Relaxed structures: amorphous Hf73Ti15Si12 oxide

A learned potential made each cell by melting and quenching, and DFT then relaxed it at 0 K.

A cell of the glass, with its volume free (Hf24O66Si4Ti5), relaxed in r2SCAN+rVV10:
99
Lattice="10.8737 0 0 0 10.8737 0 0 0 10.8737" pbc="T T T"
Hf 2.67 8.81 0.016
O 9.443 7.619 0.473
Hf 5.825 9.809 0.485
O 7.91 10.166 0.485
O 5.693 5.599 0.603
O 4.547 8.235 0.67
Hf 5.743 2.108 1.112
O 3.085 4.368 1.307
O 8.103 5.375 1.318
Hf 0.419 0.547 1.36
Hf 10.125 5.825 1.358
O 2.124 10.312 1.466
O 1.832 7.758 1.602
O 6.892 8.103 1.723
Ti 2.841 6.078 1.803
O 5.117 0.203 1.928
Hf 8.772 8.853 1.923
O 7.491 2.439 2.075
O 1.041 5.426 2.167
O 9.979 3.742 2.258
O 1.71 1.921 2.383
O 10.623 9.648 2.391
O 4.356 2.437 2.559
Hf 6.382 6.272 2.627
O 9.793 1.168 2.654
Si 8.933 2.549 2.779
O 9.736 7.161 2.822
O 4.281 6.599 2.877
Hf 3.289 0.593 2.957
Hf 1.017 3.635 3.249
Hf 1.534 8.796 3.313
O 3.535 9.386 3.502
O 5.856 4.58 3.801
O 8.437 9.544 3.872
O 2.718 4.407 4.043
O 7.975 5.762 4.018
O 1.27 10.723 3.989
O 6.088 7.668 4.182
Ti 10.291 10.261 4.343
O 8.743 2.839 4.395
Hf 4.415 3.314 4.356
Ti 4.246 7.995 4.533
O 2.389 7.388 4.578
O 0.402 5.481 4.677
O 3.887 1.255 4.801
Hf 9.689 6.648 4.782
O 10.856 8.554 4.757
O 0.543 2.84 4.983
Hf 7.413 4.165 5.263
O 6.005 2.644 5.418
Hf 7.098 8.985 5.394
Hf 2.186 5.625 5.646
O 4.925 9.317 5.708
O 9.959 0.355 5.833
Hf 9.971 2.252 6.14
O 8.612 7.827 6.052
O 7.044 10.844 6.056
Hf 5.369 0.885 6.22
O 4.091 6.627 6.247
O 3.817 4.187 6.325
O 8.962 5.217 6.304
O 6.343 5.194 6.812
O 8.173 2.826 6.913
Si 4.721 5.333 7.064
O 6.443 7.947 7.152
O 1.196 5.473 7.332
Hf 7.898 6.556 7.519
O 4.395 10.687 7.699
Ti 4.987 8.934 7.824
O 5.678 1.975 8.003
O 10.805 2.715 8.041
O 9.772 6.748 8.235
Hf 10.653 4.917 8.59
O 2.365 1.578 8.678
O 4.499 5.298 8.704
O 3.816 7.952 8.715
Hf 7.51 2.48 8.766
O 8.878 9.24 8.96
Si 1.046 2.3 9.218
O 8.617 4.325 9.185
Hf 4.227 1.083 9.29
O 8.642 1.017 9.359
O 7.02 6.432 9.406
O 1.32 8.607 9.521
O 5.975 8.924 9.48
O 1.469 3.878 9.573
Hf 10.357 8.039 9.652
Hf 5.126 7.029 10.033
Si 8.887 10.452 10.03
Hf 3.266 4.413 10.236
O 10.871 5.882 10.335
O 6.028 0.824 10.433
O 3.841 10.388 10.411
O 6.692 3.321 10.472
O 0.473 1.722 10.596
O 4.199 2.684 10.585
Ti 7.352 5.012 10.599
O 3.124 6.402 10.749
O 10.323 10.217 10.779

A cell of the glass, with its volume free (Hf24O66Si4Ti5), relaxed in r2SCAN+rVV10:
99
Lattice="10.6916 0 0 0 10.6916 0 0 0 10.6916" pbc="T T T"
Hf 3.556 3.78 0.142
O 9.672 4.051 0.133
O 3.201 7.692 0.136
Ti 8.011 0.471 0.254
O 10.295 6.83 0.278
Hf 7.487 3.556 0.369
O 4.206 1.789 0.512
Hf 2.336 0.755 0.721
O 6.105 0.05 0.813
O 1.851 2.823 1.007
O 5.937 7.542 0.958
O 8.702 1.931 1.088
Hf 1.449 7.802 1.064
O 0.323 1.115 1.609
O 3.668 5.051 1.627
O 8.376 9.917 1.643
Hf 9.943 5.342 1.695
O 1.717 9.77 1.733
O 7.783 4.787 2.031
O 1.153 5.902 1.99
O 6.317 2.763 2.106
Hf 6.403 9.034 2.2
Hf 5.104 1.064 2.389
O 10.507 8.29 2.504
O 4.488 9.724 2.493
Hf 10.179 10.22 2.656
O 3.077 1.148 2.81
O 10.575 3.723 2.856
O 2.385 7.666 3.011
Si 7.005 3.842 3.132
Ti 2.786 5.649 3.078
Hf 1.336 2.337 3.273
O 6.494 0.36 3.582
O 9.554 6.014 3.577
Hf 2.646 9.682 3.634
O 2.692 3.805 3.893
O 0.935 0.35 3.98
Ti 0.325 7.312 4.046
O 6.909 8.448 3.958
O 8.163 3.245 4.141
O 5.868 4.22 4.213
O 3.902 6.06 4.427
O 9.199 10.122 4.414
Hf 10.003 4.426 4.793
O 1.096 5.799 4.836
O 1.297 8.771 4.983
O 0.435 2.699 5.127
Hf 7.269 10.001 5.152
O 3.827 10.089 5.18
Hf 3.887 4.455 5.51
O 10.071 7.555 5.622
O 4.884 2.436 5.794
Hf 6.868 3.233 5.829
O 8.443 4.673 6.145
Hf 10.454 9.764 6.074
O 7.229 1.23 6.185
O 5.805 9.168 6.576
Si 4.244 9.652 6.649
O 5.515 4.683 6.739
O 9.802 0.965 6.751
O 2.696 2.681 6.844
O 8.417 9.387 6.83
O 0.174 4.562 6.878
Hf 0.745 6.604 6.868
O 1.398 0.254 7.008
O 2.753 5.454 6.991
Hf 0.712 2.21 7.061
Si 4.129 2.013 7.171
O 4.307 0.41 7.535
O 3.213 8.789 7.533
O 0.368 8.639 7.73
O 7.427 3.204 7.827
Hf 8.258 1.305 7.991
Hf 9.114 4.579 8.047
O 9.683 6.506 8.105
Hf 7.039 8.634 8.233
O 9.975 2.766 8.539
O 4.706 2.552 8.602
Si 2.577 5.407 8.625
Hf 1.851 9.856 8.642
Hf 5.906 4.816 8.692
O 6.145 6.834 8.691
O 1.494 6.581 8.813
O 6.979 10.63 8.756
O 2.13 4.027 9.351
O 4.025 5.606 9.389
Ti 10.101 7.82 9.428
O 5.358 9.089 9.438
O 7.746 4.949 9.54
O 1.288 1.113 9.629
O 8.504 8.548 9.613
Hf 5.191 0.58 9.656
O 9.377 0.599 9.731
O 6.973 1.893 10.005
O 3.335 10.421 9.993
Ti 4.876 7.495 10.205
O 0.74 9.002 10.169
Hf 10.519 2.223 10.618
O 5.591 4.099 10.581

A cell of the glass, with its volume free (Hf24O66Si4Ti5), relaxed in r2SCAN+rVV10:
99
Lattice="10.7638 0 0 0 10.7638 0 0 0 10.7638" pbc="T T T"
O 7.938 5.761 0.042
O 3.796 6.9 0.034
Hf 8.955 7.736 0.213
O 1.387 5.633 0.308
O 8.002 1.328 0.446
O 5.433 4.844 0.4
O 0.723 1.639 0.753
O 4.722 2.412 0.869
O 7.005 7.92 1.033
O 9.945 9.051 1.331
Hf 8.732 4.544 1.467
Si 5.368 3.72 1.556
O 4.083 9.291 1.609
Hf 4.142 0.599 1.687
O 2.098 3.639 1.719
O 9.79 6.351 1.697
O 6.964 3.362 1.838
O 6.11 10.729 1.91
O 10.491 3.808 2.304
Hf 0.851 5.429 2.313
Hf 7.659 1.239 2.374
Ti 1.21 2.246 2.452
Hf 6.001 8.761 2.603
O 5.083 6.981 2.801
Si 10.148 9.648 2.826
O 4.872 4.203 3.021
O 0.755 10.517 2.955
O 2.809 1.191 3.077
O 8.933 10.716 3.084
O 7.904 5.267 3.279
O 2.438 6.121 3.349
O 8.554 2.67 3.577
O 7.608 8.363 3.618
O 6.172 1.696 3.754
O 10.322 8.45 3.928
Ti 4.266 6.031 3.974
Hf 8.859 6.918 4.028
Hf 6.737 3.798 4.117
O 10.758 6.002 4.116
O 0.626 2.188 4.188
O 5.187 9.75 4.402
Hf 1.551 0.298 4.731
Hf 1.439 7.166 4.976
O 5.702 5.352 5.124
Ti 6.092 0.418 5.178
O 3.687 7.269 5.227
O 2.02 9.124 5.228
Hf 9.541 2.38 5.289
O 10.549 0.567 5.792
O 7.788 0.788 5.887
O 5.271 1.955 5.943
O 7.67 3.438 5.856
O 8.119 6.724 5.857
O 10.519 3.924 6.036
O 3.135 0.339 6.092
O 1.939 5.653 6.173
Hf 4.042 9.04 6.218
O 2.571 2.989 6.601
O 0.188 7.536 6.712
Ti 1.257 4.242 6.929
O 5.684 7.86 6.947
O 5.565 10.392 6.915
Ti 3.771 1.767 7.027
Hf 6.39 5.894 6.968
O 8.554 9.153 7.304
Hf 6.836 2.233 7.362
O 5.634 3.968 7.356
Hf 9.554 0.119 7.465
O 9.128 2.196 7.511
Hf 9.141 7.208 7.582
O 8.349 5.33 7.858
O 3.167 8.971 8.066
O 0.601 10.205 8.086
Hf 1.248 8.249 8.347
Hf 6.664 9.229 8.263
O 4.816 1.913 8.549
O 7.452 0.51 8.607
O 0.414 4.294 8.628
Hf 9.133 3.807 8.777
O 5.349 5.801 8.783
O 2.188 6.554 8.753
O 7.435 7.392 8.885
O 1.7 1.981 9.133
O 7.193 3.205 9.189
Hf 5.134 3.803 9.311
O 10.177 7.556 9.322
O 9.831 0.628 9.546
O 3.116 4.33 9.792
O 5.417 8.744 9.762
Hf 1.117 0.31 9.976
Si 8.308 0.326 10.04
Si 2.689 5.904 10.11
O 8.103 9.504 10.119
O 1.549 9.027 10.244
Hf 1.185 3.441 10.418
Hf 6.058 6.734 10.415
Hf 3.565 8.979 10.454
O 9.824 3.683 10.643
O 3.158 0.241 10.725

A cell of the glass, with its volume free (Hf25O68Si4Ti5), relaxed in r2SCAN+rVV10:
102
Lattice="10.8943 0 0 0 10.8943 0 0 0 10.8943" pbc="T T T"
O 5.668 6.734 0.046
O 7.899 9.059 0.101
O 0.678 10.338 0.171
Hf 4.5 0.218 0.384
O 9.731 2.512 0.564
O 6.49 0.824 0.783
O 10.35 7.924 0.844
O 3.494 4.804 0.896
Hf 6.77 5.342 0.919
Hf 1.603 8.521 0.906
O 3.493 1.931 1.047
O 9.214 0.042 1.214
O 5.56 9.329 1.238
O 6.635 3.344 1.438
O 8.269 6.463 1.476
O 3.11 9.994 1.526
O 10.549 4.676 1.686
O 3.082 7.386 1.746
Hf 7.407 10.238 1.763
O 1.102 1.311 2.083
Si 9.381 7.439 2.108
Ti 0.008 10.786 2.158
Hf 10.305 2.739 2.541
O 0.677 9.274 2.648
O 5.842 5.336 2.7
Hf 3.747 5.509 2.676
O 8.493 8.655 2.848
Hf 4.076 8.761 2.875
Hf 2.885 2.099 2.983
O 1.372 3.446 3.141
O 5.21 1.538 3.173
O 8.305 2.747 3.338
O 10.269 6.794 3.27
Hf 6.205 3.336 3.395
Ti 0.338 5.221 3.354
O 4.024 3.687 3.532
O 10.081 0.88 3.583
O 1.994 5.985 3.683
O 7.402 10.812 3.812
O 4.38 7.025 4.095
O 5.367 9.604 4.16
O 2.629 8.908 4.319
O 10.207 4.141 4.375
O 3.271 0.725 4.58
Ti 5.369 0.432 4.707
Hf 7.982 9.026 4.849
Hf 8.613 1.336 4.869
O 6.695 2.204 5.257
O 6.129 4.599 5.325
Hf 2.385 7.079 5.377
O 9.745 8.214 5.549
Ti 2.278 10.297 5.555
O 6.863 7.713 5.684
O 0.65 10.88 5.777
Hf 5.339 6.49 5.923
O 3.48 5.372 5.953
O 0.572 6.121 6.031
O 8.724 10.456 6.062
O 9.512 2.217 6.318
O 1.329 3.377 6.433
Si 6.293 3.358 6.396
O 5.552 0.316 6.494
Hf 10.376 3.917 6.485
Si 10.146 6.945 6.501
O 1.475 8.549 6.57
O 9.047 5.761 6.679
O 3.849 7.691 6.721
O 4.843 2.831 6.946
Hf 10.442 9.747 7.076
Hf 3.033 3.84 7.172
O 3.237 10.42 7.176
O 7.301 3.669 7.585
O 5.875 5.853 7.874
O 10.249 7.797 7.899
Hf 4.441 0.879 8.12
Hf 2.755 8.694 8.251
O 1.086 10.048 8.441
O 2.964 2.299 8.501
O 9.882 4.034 8.466
Hf 8.119 5.326 8.512
O 3.231 5.012 8.827
O 9.484 9.998 8.942
O 7.614 7.409 9.052
O 4.386 7.798 9.2
Ti 4.759 5.911 9.323
O 7.98 1.552 9.388
O 0.367 1.39 9.451
O 5.341 10.286 9.465
Si 1.336 0.133 9.7
O 2.965 0.024 9.808
O 9.722 6.098 9.826
Hf 9.387 8.068 9.832
O 4.946 1.858 9.891
O 1.785 8.026 9.915
O 5.423 4.318 10.141
Hf 6.142 8.524 10.092
Hf 9.516 0.762 10.199
O 7.941 4.366 10.329
Hf 3.285 3.388 10.412
O 1.359 3.802 10.407
Hf 6.729 2.584 10.47
Hf 10.379 4.23 10.469

A cell of the glass, with its volume free (Hf24O66Si4Ti5), relaxed in r2SCAN+rVV10:
99
Lattice="10.509 0 0 0 10.509 0 0 0 10.509" pbc="T T T"
O 7.131 2.302 0.078
O 4.909 9.553 0.093
O 5.476 6.907 0.389
O 3.537 1.105 0.466
Hf 5.675 1.031 0.612
O 0.291 1.329 0.55
O 7.336 4.895 0.574
O 1.097 5.616 0.83
Hf 7.013 8.644 0.775
O 9.035 9.729 0.906
O 3.661 4.855 1.025
Ti 5.664 5.077 1.131
Hf 3.788 8.186 1.118
O 9.89 3.981 1.174
Hf 1.893 0.475 1.38
O 5.113 3.028 1.432
O 2.037 2.814 1.616
O 0.443 7.895 1.571
Hf 9.581 6.142 1.761
O 8.134 7.499 1.925
Ti 10.507 2.591 2.15
O 6.866 10.506 2.055
O 8.906 1.654 2.223
Hf 2.2 4.8 2.34
O 2.677 9.379 2.388
O 5.428 8.49 2.451
O 3.186 6.85 2.71
Hf 8.987 10.196 2.784
O 4.593 1.157 2.911
O 5.851 5.495 2.928
O 0.556 0.565 3.07
Si 4.911 2.76 3.06
O 8.866 5.216 3.443
O 0.767 6.097 3.441
Hf 1.475 8.039 3.374
O 6.413 3.011 3.616
O 0.673 3.541 3.623
O 3.77 3.752 3.782
O 10.058 8.758 3.939
Hf 5.258 7.171 3.961
Hf 5.891 10.439 3.975
O 7.733 9.651 4.371
Hf 7.197 4.605 4.469
O 7.137 6.912 4.753
Hf 10.314 4.893 4.9
O 2.088 9.192 4.942
O 5.002 8.994 4.976
Hf 0.596 0.209 5.116
O 3.867 6.701 5.34
Ti 8.587 8.034 5.293
O 5.649 1.338 5.363
O 9.521 1.264 5.634
O 8.733 3.832 5.615
Hf 3.854 4.586 5.75
O 5.755 4.697 5.841
O 1.638 5.028 5.948
O 9.584 6.568 5.974
O 1.847 1.311 6.054
Hf 3.551 8.727 6.357
O 10.26 9.325 6.362
O 1.699 7.472 6.802
O 3.443 3.041 6.958
O 7.996 8.259 7.009
O 4.151 0.068 7.138
Ti 5.579 1.351 7.155
Hf 9.112 2.425 7.177
Si 2.027 2.27 7.344
Si 1.859 5.923 7.291
O 6.701 10.473 7.298
Si 0.745 8.709 7.428
O 0.563 3.049 7.458
O 7.059 2.628 7.627
O 3.405 5.595 7.663
O 2.042 9.568 7.801
O 4.518 8.141 8.027
O 8.935 4.706 8.178
Hf 8.654 6.701 8.267
Ti 7.87 9.7 8.344
O 9.137 0.512 8.449
O 6.741 5.909 8.415
O 0.815 5.911 8.494
O 10.355 8.247 8.685
O 2.342 1.526 8.76
Hf 4.823 6.424 8.941
O 4.959 1.523 9.145
Hf 3.498 10.404 9.076
Hf 7.217 3.923 9.221
O 9.219 2.81 9.383
O 1.952 3.898 9.509
O 7.696 8.091 9.47
O 5.144 4.326 9.619
Hf 0.054 4.34 9.668
O 7.131 10.416 9.99
O 3.023 7.091 10.053
O 9.575 6.279 10.175
Hf 1.029 7.427 10.225
Hf 3.494 3.12 10.281
Hf 8.808 1.136 10.476
O 2.11 9.426 10.47

A cell of the glass, with its volume free (Hf24O66Si4Ti5), relaxed in r2SCAN+rVV10:
99
Lattice="10.6637 0 0 0 10.6637 0 0 0 10.6637" pbc="T T T"
Hf 3.556 4.481 0.183
O 2.53 9.175 0.164
O 8.073 3.867 0.345
O 7.969 7.382 0.357
Hf 0.553 5.794 0.708
O 5.256 8.966 0.701
O 5.279 3.553 0.818
Hf 3.702 7.542 0.863
O 2.842 1.092 1.289
O 1.904 4.379 1.441
O 7.368 1.694 1.469
O 8.369 9.748 1.474
Hf 6.399 10.471 1.597
Ti 8.936 3 1.818
O 9.958 7.123 1.838
O 1.783 7.179 1.754
O 10.026 1.56 1.978
O 10.041 4.54 2.034
O 6.863 5.76 1.962
O 3.987 5.613 2.119
O 0.735 9.776 2.26
Hf 8.046 7.486 2.509
Ti 9.606 10.512 2.493
Hf 5.554 4.355 2.837
O 3.684 8.66 2.756
Hf 2.601 10.502 2.773
O 4.861 0.342 2.897
Ti 0.579 7.916 2.949
O 6.557 8.863 3.058
O 3.764 3.356 3.449
Hf 2.306 4.672 3.353
O 8.531 3.338 3.62
O 9.487 8.705 3.651
O 0.695 6.117 3.795
O 6.06 2.626 3.869
O 8.568 0.309 3.976
O 2.14 1.327 4.033
Ti 9.754 4.867 4.011
O 8.505 6.164 4.005
Ti 4.938 9.196 4
O 0.87 3.623 4.376
Hf 4.286 1.707 4.631
O 5.522 5.265 4.613
O 1.413 8.473 4.6
Hf 7.651 1.837 4.874
O 3.567 10.201 4.879
O 2.981 5.874 4.962
O 4.915 7.802 5.084
Si 4.525 6.286 5.336
O 5.868 0.645 5.471
O 0.247 0.038 5.629
Hf 0.806 2.029 5.63
Hf 9.132 9.478 5.565
O 10.132 5.41 5.77
Hf 1.108 6.732 5.78
O 7.725 8.135 5.935
O 9.438 2.526 6.015
O 4.12 3.032 6.248
Hf 1.992 9.736 6.228
O 8.154 0.258 6.528
O 10.256 7.935 6.487
O 2.414 1.119 6.639
O 6.811 2.632 6.582
O 7.397 4.939 6.689
Hf 8.586 6.545 6.664
O 2.599 7.796 6.818
O 4.756 6.035 6.942
Hf 5.541 4.143 7.293
Hf 6.462 0.696 7.484
O 1.13 3.166 7.525
Hf 8.443 3.306 7.609
O 1.42 5.743 7.652
O 5.185 9.976 7.925
O 9.632 4.81 8.043
Hf 3.161 2.398 8.056
O 1.327 9.625 8.109
Si 0.541 4.524 8.297
Hf 3.263 6.535 8.302
O 5.187 2.213 8.485
O 3.803 4.441 8.628
O 8.146 6.895 8.676
O 7.866 1.776 8.822
O 6.706 4.213 9.004
O 3.043 0.703 9.29
O 4.08 7.96 9.304
O 9.276 9.353 9.485
Hf 4.372 9.875 9.704
Si 8.974 7.804 9.755
O 0.514 4.468 9.886
Hf 0.665 9.463 9.851
O 10.547 7.308 10.003
O 2.513 2.861 10.053
Hf 6.613 2.436 10.314
O 2.506 6.187 10.277
O 5.827 0.537 10.432
O 0.677 0.742 10.355
Si 2.145 1.351 10.546
Hf 6.968 5.634 10.542
O 5.058 6.041 10.501
